Relaxed structures: amorphous Al0.5P0.5O1.45N0.36 on GaN

The learned potential PET-MAD made the insulator by melting and quenching. DFT then relaxed each cell, the stacks only partly.

A periodic stack with two interfaces, and hydrogen caps where the channel is cut (Al22Ga120H18N138O70P22), relaxed in r2SCAN:
390
Lattice="9.5674 5.5237 0 -9.5674 5.5237 0 0 0 47.0197" pbc="T T T"
Ga -1.614 2.744 0.036
Ga 3.234 5.447 0.028
Ga -3.156 5.552 -0.001
Ga 0.125 5.561 0.037
Ga 1.543 8.281 0.106
Ga 4.79 8.276 0.184
Ga -6.362 5.571 0.284
N -1.572 10.096 0.405
N 3.174 1.921 0.489
N -0.016 1.801 0.577
N -1.549 4.605 0.568
N -7.968 4.651 0.624
N 3.17 7.356 0.616
N -4.768 4.636 0.663
N 4.832 4.642 0.734
N -3.174 7.344 0.677
N 6.402 7.332 0.678
N -0.058 7.396 0.713
N 1.638 4.616 0.79
Ga -1.599 10.112 2.472
Ga -0.001 1.831 2.555
Ga 3.189 1.888 2.569
Ga -4.765 4.608 2.64
Ga -1.581 4.606 2.564
Ga 1.6 4.61 2.65
Ga 4.795 4.618 2.613
Ga 3.177 7.347 2.592
Ga 6.393 7.342 2.601
Ga -3.173 7.371 2.583
Ga -0.025 7.366 2.601
Ga 1.573 10.13 2.612
N 0 0 3.237
N -4.784 2.762 3.237
N -1.595 2.762 3.237
N 1.595 2.762 3.237
N 4.784 2.762 3.237
N -6.378 5.524 3.237
N -3.189 5.524 3.237
N 0 5.524 3.237
N 3.189 5.524 3.237
N 6.378 5.524 3.237
N -1.595 8.286 3.237
N 1.595 8.286 3.237
Ga 0 0 5.194
Ga -4.784 2.762 5.194
Ga -1.595 2.762 5.194
Ga 1.595 2.762 5.194
Ga 4.784 2.762 5.194
Ga -6.378 5.524 5.194
Ga -3.189 5.524 5.194
Ga 0 5.524 5.194
Ga 3.189 5.524 5.194
Ga 6.378 5.524 5.194
Ga -1.595 8.286 5.194
Ga 1.595 8.286 5.194
N -3.189 1.841 5.834
N 0 1.841 5.834
N 3.189 1.841 5.834
N -7.973 4.603 5.834
N -4.784 4.603 5.834
N -1.595 4.603 5.834
N 1.595 4.603 5.834
N 4.784 4.603 5.834
N 7.973 4.603 5.834
N -3.189 7.365 5.834
N 0 7.365 5.834
N 3.189 7.365 5.834
Ga -3.189 1.841 7.791
Ga 0 1.841 7.791
Ga 3.189 1.841 7.791
Ga -7.973 4.603 7.791
Ga -4.784 4.603 7.791
Ga -1.595 4.603 7.791
Ga 1.595 4.603 7.791
Ga 4.784 4.603 7.791
Ga 7.973 4.603 7.791
Ga -3.189 7.365 7.791
Ga 0 7.365 7.791
Ga 3.189 7.365 7.791
N 0 0 8.432
N -4.784 2.762 8.432
N -1.595 2.762 8.432
N 1.595 2.762 8.432
N 4.784 2.762 8.432
N -6.378 5.524 8.432
N -3.189 5.524 8.432
N 0 5.524 8.432
N 3.189 5.524 8.432
N 6.378 5.524 8.432
N -1.595 8.286 8.432
N 1.595 8.286 8.432
Ga 0 0 10.389
Ga -4.784 2.762 10.389
Ga -1.595 2.762 10.389
Ga 1.595 2.762 10.389
Ga 4.784 2.762 10.389
Ga -6.378 5.524 10.389
Ga -3.189 5.524 10.389
Ga 0 5.524 10.389
Ga 3.189 5.524 10.389
Ga 6.378 5.524 10.389
Ga -1.595 8.286 10.389
Ga 1.595 8.286 10.389
N -3.189 1.841 11.029
N 0 1.841 11.029
N 3.189 1.841 11.029
N -7.973 4.603 11.029
N -4.784 4.603 11.029
N -1.595 4.603 11.029
N 1.595 4.603 11.029
N 4.784 4.603 11.029
N 7.973 4.603 11.029
N -3.189 7.365 11.029
N 0 7.365 11.029
N 3.189 7.365 11.029
H -3.189 1.841 12.049
H 0 1.841 12.049
H 3.189 1.841 12.049
H -7.973 4.603 12.049
H -1.595 4.603 12.049
H 4.784 4.603 12.049
H -3.189 7.365 12.049
H 0 7.365 12.049
H 3.189 7.365 12.049
H -3.189 1.841 16.009
H 0 1.841 16.009
H 3.189 1.841 16.009
H -7.973 4.603 16.009
H -1.595 4.603 16.009
H 4.784 4.603 16.009
H -3.189 7.365 16.009
H 0 7.365 16.009
H 3.189 7.365 16.009
N -3.189 1.841 17.029
N 0 1.841 17.029
N 3.189 1.841 17.029
N -7.973 4.603 17.029
N -4.784 4.603 17.029
N -1.595 4.603 17.029
N 1.595 4.603 17.029
N 4.784 4.603 17.029
N 7.973 4.603 17.029
N -3.189 7.365 17.029
N 0 7.365 17.029
N 3.189 7.365 17.029
Ga 0 0 17.669
Ga -4.784 2.762 17.669
Ga -1.595 2.762 17.669
Ga 1.595 2.762 17.669
Ga 4.784 2.762 17.669
Ga -6.378 5.524 17.669
Ga -3.189 5.524 17.669
Ga 0 5.524 17.669
Ga 3.189 5.524 17.669
Ga 6.378 5.524 17.669
Ga -1.595 8.286 17.669
Ga 1.595 8.286 17.669
N 0 0 19.626
N -4.784 2.762 19.626
N -1.595 2.762 19.626
N 1.595 2.762 19.626
N 4.784 2.762 19.626
N -6.378 5.524 19.626
N -3.189 5.524 19.626
N 0 5.524 19.626
N 3.189 5.524 19.626
N 6.378 5.524 19.626
N -1.595 8.286 19.626
N 1.595 8.286 19.626
Ga -3.189 1.841 20.266
Ga 0 1.841 20.266
Ga 3.189 1.841 20.266
Ga -7.973 4.603 20.266
Ga -4.784 4.603 20.266
Ga -1.595 4.603 20.266
Ga 1.595 4.603 20.266
Ga 4.784 4.603 20.266
Ga 7.973 4.603 20.266
Ga -3.189 7.365 20.266
Ga 0 7.365 20.266
Ga 3.189 7.365 20.266
N -3.189 1.841 22.223
N 0 1.841 22.223
N 3.189 1.841 22.223
N -7.973 4.603 22.223
N -4.784 4.603 22.223
N -1.595 4.603 22.223
N 1.595 4.603 22.223
N 4.784 4.603 22.223
N 7.973 4.603 22.223
N -3.189 7.365 22.223
N 0 7.365 22.223
N 3.189 7.365 22.223
Ga 0 0 22.863
Ga -4.784 2.762 22.863
Ga -1.595 2.762 22.863
Ga 1.595 2.762 22.863
Ga 4.784 2.762 22.863
Ga -6.378 5.524 22.863
Ga -3.189 5.524 22.863
Ga 0 5.524 22.863
Ga 3.189 5.524 22.863
Ga 6.378 5.524 22.863
Ga -1.595 8.286 22.863
Ga 1.595 8.286 22.863
N 0 0 24.82
N -4.784 2.762 24.82
N -1.595 2.762 24.82
N 1.595 2.762 24.82
N 4.784 2.762 24.82
N -6.378 5.524 24.82
N -3.189 5.524 24.82
N 0 5.524 24.82
N 3.189 5.524 24.82
N 6.378 5.524 24.82
N -1.595 8.286 24.82
N 1.595 8.286 24.82
Ga -4.793 4.598 25.363
Ga 1.612 4.616 25.446
Ga 4.787 4.617 25.437
Ga -3.213 7.382 25.448
Ga -0.001 1.853 25.494
Ga 3.169 1.85 25.496
Ga -7.953 4.602 25.467
Ga -1.613 4.597 25.517
Ga 0.005 7.347 25.483
Ga 3.191 7.353 25.487
Ga 6.382 7.361 25.481
Ga -1.605 10.118 25.487
N -4.836 4.578 27.225
N 4.821 4.67 27.319
N -7.909 4.603 27.419
N 1.634 4.675 27.354
N 3.191 7.348 27.448
N -3.31 7.44 27.383
N 6.379 7.359 27.44
N -0.024 1.86 27.484
N 3.06 1.896 27.481
N 0 7.284 27.482
N -1.587 10.062 27.48
N -1.704 4.605 27.555
Ga -4.797 2.822 27.919
Ga -9.517 5.494 27.998
Ga -3.385 5.604 27.989
Ga -1.641 8.152 28.012
Ga 1.597 8.275 28.035
Ga 1.49 2.932 28.133
Ga 4.633 2.871 28.093
Ga -0.004 5.381 28.125
Ga 6.355 5.498 28.095
Ga -6.281 5.587 28.069
Ga -1.617 2.731 28.206
Ga 3.233 5.444 28.189
O -4.759 5.986 29.309
O 3.744 3.883 29.473
O 0.423 4.071 29.558
O -1.791 6.987 29.659
O -4.473 3.288 29.777
N 0.062 10.79 29.887
O -1.839 2.108 30.03
O 2.983 6.378 29.967
N 1.429 8.45 30.011
N 6.209 5.584 30.064
O -6.9 5.134 30.27
Al 5.977 7.428 30.461
O -3.669 8.346 30.458
Al 8.054 5.917 30.607
P 1.277 10.01 30.559
Al 4.942 4.314 30.722
Al -4.942 4.893 30.68
P 1.986 7.137 30.824
P -2.692 7.262 30.876
Al 0.555 4.449 31.303
O 0.827 6.264 31.267
O -3.427 5.944 31.425
O 2.006 3.913 32.053
O 5.285 7.38 32.057
O -1.931 7.63 32.143
O 2.745 7.703 32.08
O 1.014 9.945 32.118
O -0.8 3.845 32.249
O -5.267 4.144 32.265
O 4.379 4.459 32.35
O 8.341 5.602 32.305
P 4.169 8.207 32.676
P 0.078 10.909 33.07
O 0.854 1.13 33.236
P 3.06 4.22 33.157
Al -2.742 6.408 33.222
P -1.031 3.877 33.814
O 2.678 5.575 33.815
N 3.123 2.977 34.143
O 4.061 7.963 34.139
N -1.704 5.263 34.155
O -1.932 2.703 34.3
O -0.172 10.073 34.297
Al 1.47 2.281 34.53
O 0.342 3.651 34.467
N -3.896 6.747 34.503
Al 2.917 6.84 35.04
Al -4.894 8.086 35.123
O 5.257 4.251 35.173
Al -2.941 5.574 35.526
N 1.788 8.182 35.66
Al 0.219 9.106 35.708
O 6.255 6.331 35.809
O 1.443 1.331 35.902
Al -2.691 2.434 35.925
O -3.448 4.024 36.23
P 5.169 5.346 36.216
O -1.051 8.168 36.342
N 3.796 6.114 36.454
O -6.04 4.36 36.761
O -4.74 7.892 36.929
O -2.338 6.173 37.037
P 2.302 9 36.953
O 1.058 10.024 37.146
O -1.567 1.989 37.178
Al 1.434 0.841 37.501
P -1.614 7.409 37.58
Al -4.518 4.168 37.697
O 5.482 4.667 37.667
Al 3.896 6.993 38.101
P -4.047 8.614 38.096
O -4.339 2.532 38.176
O 2.483 8.107 38.177
O -6.673 6.606 38.361
N -2.542 8.347 38.412
O 0.452 1.858 38.532
P -0.992 2.317 38.537
O -0.493 6.832 38.462
O -1.179 3.824 38.75
O 1.34 4.853 38.886
N -4.71 5.292 39.212
Al -0.337 5.275 39.237
O 3.672 5.786 39.345
P -5.592 6.653 39.414
N -4.906 8.185 39.445
O -1.665 1.562 39.705
P 2.376 5.246 39.926
O -8.295 5.295 40.534
O 1.709 6.386 40.745
Al -4.665 4.315 40.761
O 2.681 4.097 40.862
O -0.836 5.257 40.948
O 4.998 8.071 40.865
N -6.171 6.781 40.995
Al 4.039 3.043 41.29
Al -1.659 1.298 41.407
P -7.165 5.518 41.441
O -3.206 4.747 41.599
O -6.176 4.362 41.684
O 6.264 6.121 41.7
P -1.756 4.589 41.951
P 5.149 7.108 41.998
O -1.425 3.029 42.099
Al 2.05 6.407 42.419
O 3.839 6.565 42.542
O 8.848 5.835 42.558
O 4.623 3.715 42.749
O -7.73 5.696 42.983
O -2.912 7.069 43.002
O -3.777 2.423 43.216
O 0.9 7.494 43.213
O 0.582 2.222 43.347
O 1.644 4.907 43.251
P 0.444 0.725 43.474
N -1.396 5.023 43.494
Al -0.606 3.37 44.028
P -2.255 6.376 44.106
Al 4.903 4.332 44.319
P 0.418 7.456 44.662
P 6.063 7.495 44.699
P 1.743 4.794 44.778
O 0.252 0.283 44.928
O -2.007 2.542 45.038
N 5.956 5.95 44.969
N -1.19 7.395 44.974
O -3.183 5.76 45.201
N 3.261 4.706 45.278
O -4.488 2.91 45.403
N 0.714 3.674 45.376
N 1.063 6.17 45.433
O 0.971 8.699 45.39
O -3.807 8.845 45.489
Ga -9.544 5.518 46.819
Ga 6.333 5.458 46.818
Ga -1.663 8.198 46.77
Ga 1.485 2.882 46.941
Ga 4.875 2.841 46.992

A periodic stack with two interfaces, and hydrogen caps where the channel is cut (Al22Ga120H18N138O70P22), relaxed in r2SCAN:
390
Lattice="9.5674 5.5237 0 -9.5674 5.5237 0 0 0 47.751" pbc="T T T"
Ga 4.657 2.902 0.017
Ga -6.432 5.56 0.019
Ga 6.47 5.551 0.031
Ga 0.043 5.496 0.105
Ga 1.579 8.19 0.099
Ga 4.796 8.267 0.185
N 0.095 1.815 0.407
N -4.733 4.647 0.433
N -3.189 7.494 0.462
N -3.144 1.881 0.608
N 3.223 7.314 0.629
N 1.609 10.049 0.621
N -1.594 4.616 0.703
N 1.633 4.64 0.698
N 4.888 4.703 0.682
N -0.052 7.349 0.69
N 7.983 4.693 0.82
N -6.324 7.325 0.767
Ga 0.025 1.831 2.497
Ga -3.191 7.393 2.517
Ga -3.17 1.834 2.603
Ga 3.191 1.846 2.647
Ga -4.773 4.628 2.561
Ga -1.596 4.605 2.611
Ga 1.605 4.605 2.605
Ga 4.794 4.621 2.602
Ga 3.184 7.341 2.6
Ga -0.018 7.359 2.62
Ga 1.585 10.12 2.587
Ga 7.972 4.613 2.672
N 0 0 3.237
N -4.784 2.762 3.237
N -1.595 2.762 3.237
N 1.595 2.762 3.237
N 4.784 2.762 3.237
N -6.378 5.524 3.237
N -3.189 5.524 3.237
N 0 5.524 3.237
N 3.189 5.524 3.237
N 6.378 5.524 3.237
N -1.595 8.286 3.237
N 1.595 8.286 3.237
Ga 0 0 5.194
Ga -4.784 2.762 5.194
Ga -1.595 2.762 5.194
Ga 1.595 2.762 5.194
Ga 4.784 2.762 5.194
Ga -6.378 5.524 5.194
Ga -3.189 5.524 5.194
Ga 0 5.524 5.194
Ga 3.189 5.524 5.194
Ga 6.378 5.524 5.194
Ga -1.595 8.286 5.194
Ga 1.595 8.286 5.194
N -3.189 1.841 5.835
N 0 1.841 5.835
N 3.189 1.841 5.835
N -7.973 4.603 5.835
N -4.784 4.603 5.835
N -1.595 4.603 5.835
N 1.595 4.603 5.835
N 4.784 4.603 5.835
N 7.973 4.603 5.835
N -3.189 7.365 5.835
N 0 7.365 5.835
N 3.189 7.365 5.835
Ga -3.189 1.841 7.792
Ga 0 1.841 7.792
Ga 3.189 1.841 7.792
Ga -7.973 4.603 7.792
Ga -4.784 4.603 7.792
Ga -1.595 4.603 7.792
Ga 1.595 4.603 7.792
Ga 4.784 4.603 7.792
Ga 7.973 4.603 7.792
Ga -3.189 7.365 7.792
Ga 0 7.365 7.792
Ga 3.189 7.365 7.792
N 0 0 8.432
N -4.784 2.762 8.432
N -1.595 2.762 8.432
N 1.595 2.762 8.432
N 4.784 2.762 8.432
N -6.378 5.524 8.432
N -3.189 5.524 8.432
N 0 5.524 8.432
N 3.189 5.524 8.432
N 6.378 5.524 8.432
N -1.595 8.286 8.432
N 1.595 8.286 8.432
Ga 0 0 10.389
Ga -4.784 2.762 10.389
Ga -1.595 2.762 10.389
Ga 1.595 2.762 10.389
Ga 4.784 2.762 10.389
Ga -6.378 5.524 10.389
Ga -3.189 5.524 10.389
Ga 0 5.524 10.389
Ga 3.189 5.524 10.389
Ga 6.378 5.524 10.389
Ga -1.595 8.286 10.389
Ga 1.595 8.286 10.389
N -3.189 1.841 11.029
N 0 1.841 11.029
N 3.189 1.841 11.029
N -7.973 4.603 11.029
N -4.784 4.603 11.029
N -1.595 4.603 11.029
N 1.595 4.603 11.029
N 4.784 4.603 11.029
N 7.973 4.603 11.029
N -3.189 7.365 11.029
N 0 7.365 11.029
N 3.189 7.365 11.029
H -3.189 1.841 12.049
H 0 1.841 12.049
H 3.189 1.841 12.049
H -7.973 4.603 12.049
H -1.595 4.603 12.049
H 4.784 4.603 12.049
H -3.189 7.365 12.049
H 0 7.365 12.049
H 3.189 7.365 12.049
H -3.189 1.841 16.009
H 0 1.841 16.009
H 3.189 1.841 16.009
H -7.973 4.603 16.009
H -1.595 4.603 16.009
H 4.784 4.603 16.009
H -3.189 7.365 16.009
H 0 7.365 16.009
H 3.189 7.365 16.009
N -3.189 1.841 17.029
N 0 1.841 17.029
N 3.189 1.841 17.029
N -7.973 4.603 17.029
N -4.784 4.603 17.029
N -1.595 4.603 17.029
N 1.595 4.603 17.029
N 4.784 4.603 17.029
N 7.973 4.603 17.029
N -3.189 7.365 17.029
N 0 7.365 17.029
N 3.189 7.365 17.029
Ga 0 0 17.669
Ga -4.784 2.762 17.669
Ga -1.595 2.762 17.669
Ga 1.595 2.762 17.669
Ga 4.784 2.762 17.669
Ga -6.378 5.524 17.669
Ga -3.189 5.524 17.669
Ga 0 5.524 17.669
Ga 3.189 5.524 17.669
Ga 6.378 5.524 17.669
Ga -1.595 8.286 17.669
Ga 1.595 8.286 17.669
N 0 0 19.626
N -4.784 2.762 19.626
N -1.595 2.762 19.626
N 1.595 2.762 19.626
N 4.784 2.762 19.626
N -6.378 5.524 19.626
N -3.189 5.524 19.626
N 0 5.524 19.626
N 3.189 5.524 19.626
N 6.378 5.524 19.626
N -1.595 8.286 19.626
N 1.595 8.286 19.626
Ga -3.189 1.841 20.266
Ga 0 1.841 20.266
Ga 3.189 1.841 20.266
Ga -7.973 4.603 20.266
Ga -4.784 4.603 20.266
Ga -1.595 4.603 20.266
Ga 1.595 4.603 20.266
Ga 4.784 4.603 20.266
Ga 7.973 4.603 20.266
Ga -3.189 7.365 20.266
Ga 0 7.365 20.266
Ga 3.189 7.365 20.266
N -3.189 1.841 22.223
N 0 1.841 22.223
N 3.189 1.841 22.223
N -7.973 4.603 22.223
N -4.784 4.603 22.223
N -1.595 4.603 22.223
N 1.595 4.603 22.223
N 4.784 4.603 22.223
N 7.973 4.603 22.223
N -3.189 7.365 22.223
N 0 7.365 22.223
N 3.189 7.365 22.223
Ga 0 0 22.863
Ga -4.784 2.762 22.863
Ga -1.595 2.762 22.863
Ga 1.595 2.762 22.863
Ga 4.784 2.762 22.863
Ga -6.378 5.524 22.863
Ga -3.189 5.524 22.863
Ga 0 5.524 22.863
Ga 3.189 5.524 22.863
Ga 6.378 5.524 22.863
Ga -1.595 8.286 22.863
Ga 1.595 8.286 22.863
N 0 0 24.82
N -4.784 2.762 24.82
N -1.595 2.762 24.82
N 1.595 2.762 24.82
N 4.784 2.762 24.82
N -6.378 5.524 24.82
N -3.189 5.524 24.82
N 0 5.524 24.82
N 3.189 5.524 24.82
N 6.378 5.524 24.82
N -1.595 8.286 24.82
N 1.595 8.286 24.82
Ga -0.006 1.848 25.405
Ga -4.758 4.618 25.429
Ga 1.585 4.599 25.435
Ga -7.971 4.605 25.472
Ga -1.603 4.614 25.493
Ga 4.776 4.593 25.467
Ga 7.966 4.602 25.458
Ga -6.382 7.341 25.501
Ga -3.191 7.345 25.501
Ga 0.007 7.361 25.477
Ga 3.193 7.367 25.488
Ga 6.352 7.378 25.517
N -0.049 1.864 27.292
N -4.639 4.689 27.285
N -1.577 4.613 27.435
N 1.578 4.566 27.366
N 4.723 4.565 27.441
N 7.915 4.608 27.417
N 0.017 7.348 27.434
N 1.56 10.125 27.412
N -6.416 7.271 27.472
N -3.175 7.346 27.462
N 3.177 7.332 27.481
N 6.256 7.397 27.532
Ga -0.02 0.055 27.95
Ga 1.551 2.713 27.992
Ga -1.64 2.77 27.985
Ga 3.118 5.472 27.966
Ga 6.292 5.525 28.042
Ga -1.59 8.267 27.988
Ga -6.283 5.378 28.109
Ga 0.01 5.486 28.089
Ga -4.808 8.188 28.1
Ga 1.613 8.309 28.091
Ga -4.928 2.997 28.183
Ga -3.142 5.513 28.248
N -5.869 4.119 29.477
N -0.363 0.369 29.78
O -1.542 2.65 29.829
N 1.034 2.887 29.825
O 6.213 5.033 29.926
O -4.881 8.195 29.886
O -1.217 8.458 29.879
O -2.849 5.48 30.037
N 0.341 5.581 29.994
O 1.487 8.119 29.992
O 2.848 4.794 30.14
Al 7.923 4.657 30.332
P -0.287 1.886 30.364
Al 4.639 4.196 30.601
P 1.302 4.381 30.574
Al 0.024 7.323 30.564
Al 2.629 9.223 30.808
O -8.189 4.757 31.669
Al -2.715 5.181 31.72
N -0.242 1.862 31.945
O -1.207 9.97 32.044
N 1.06 4.224 32.152
O 4.798 4.511 32.284
O 3.421 8.743 32.307
O -1.572 4.004 32.399
O 0.42 8.115 32.42
P 0.234 9.74 32.458
P -0.226 3.325 32.558
O -4.211 4.777 32.64
O -1.912 6.546 32.623
P -5.374 4.098 33.322
N -3.819 7.911 33.404
P 5.284 3.854 33.588
P -2.527 7.188 33.894
Al 1.098 7.222 33.857
O 0.193 10.314 33.918
O -6.357 5.118 33.951
O 2.662 6.457 34.075
O -0.18 3.025 34.157
O 6.368 4.816 34.176
O -4.962 3.157 34.472
O 4.084 3.83 34.542
O 0.05 5.966 34.463
O -1.49 8.234 34.52
Al -1.583 10.005 34.678
O 1.744 1.539 34.938
Al -7.791 5.192 34.963
O -2.814 6.094 34.955
O 1.618 8.556 34.95
Al 3.113 5.081 35.117
P 0.859 2.71 35.278
Al 3.377 7.7 35.255
N 1.524 4.158 35.673
P 0.403 5.403 35.855
O 8.413 5.592 35.954
O 4.113 6.202 36.067
O -0.011 2.279 36.492
O -0.84 4.851 36.497
Al -2.476 5.5 36.583
O 1.124 6.507 36.608
O -8.035 4.841 36.707
Al 1.23 8.44 36.781
P -1.086 1.164 37.033
O 2.975 8.197 37.017
N -2.444 1.838 37.246
O -2.374 7.042 37.428
O -3.245 4.256 37.555
O -0.369 8.538 37.626
Al 3.996 6.936 37.654
O -0.312 0.649 38.257
P -3.038 2.894 38.3
Al -8.219 5.592 38.302
P -1.302 7.539 38.399
O 3.319 5.632 38.606
O 5.1 7.857 38.608
O -7.083 6.95 38.69
O -0.382 6.377 38.896
O 1.523 9.848 39.516
N -2.223 3.046 39.646
O -4.761 7.591 39.622
P 3.312 2.066 39.794
N -1.905 8.03 39.834
O 5.179 4.599 39.949
P 3.717 4.964 39.9
O 2.847 3.62 39.974
Al -0.589 6.874 40.571
Al -3.438 8.721 40.569
P 1.406 9.282 40.946
O 0.748 7.898 40.984
P -2.522 2.536 41.106
O 3.315 5.896 41.058
O -6.669 6.93 41.125
O 5.671 7.336 41.217
Al 3.992 7.495 41.461
N 2.897 9 41.549
O -1.477 1.481 41.619
O -0.699 5.498 41.645
O 0.503 10.256 41.767
O 6.993 4.341 41.904
N -2.656 3.773 42.152
Al 8.418 5.374 42.212
O -4.426 8.229 42.217
Al -5.692 7.084 42.545
P -1.78 4.956 42.588
O -2.536 6.218 43.094
Al 5.868 3.973 43.233
Al -6.376 3.774 43.303
O 4.177 7.676 43.426
O 4.606 5.219 43.711
N -5.832 5.49 43.667
O -0.941 4.49 43.922
O 2.957 2.247 43.985
O 8.42 5.333 44.017
O 2.29 6.278 44.126
O -0.102 7.189 44.223
P 3.903 6.405 44.343
O 1.867 8.776 44.331
Al -1.926 7.139 44.502
N -2.658 8.821 44.626
P -6.565 6.428 44.722
P 1.297 7.418 44.739
P 7.829 4.536 45.212
P -1.274 4.55 45.46
N -2.225 5.82 45.814
O 4.171 6.668 45.798
O -1.878 3.209 45.918
O 6.866 5.536 45.951
O 0.115 4.716 46.116
N -7.121 6.197 46.107
O 1.445 7.238 46.231
N -0.613 9.515 46.244
O 3.279 3.672 46.592
Ga 1.823 2.833 47.645
Ga 3.265 5.394 47.608
Ga -3.035 5.64 47.59
Ga -0.013 10.886 47.63
Ga -1.543 2.798 47.742
Ga -1.492 8.468 47.733
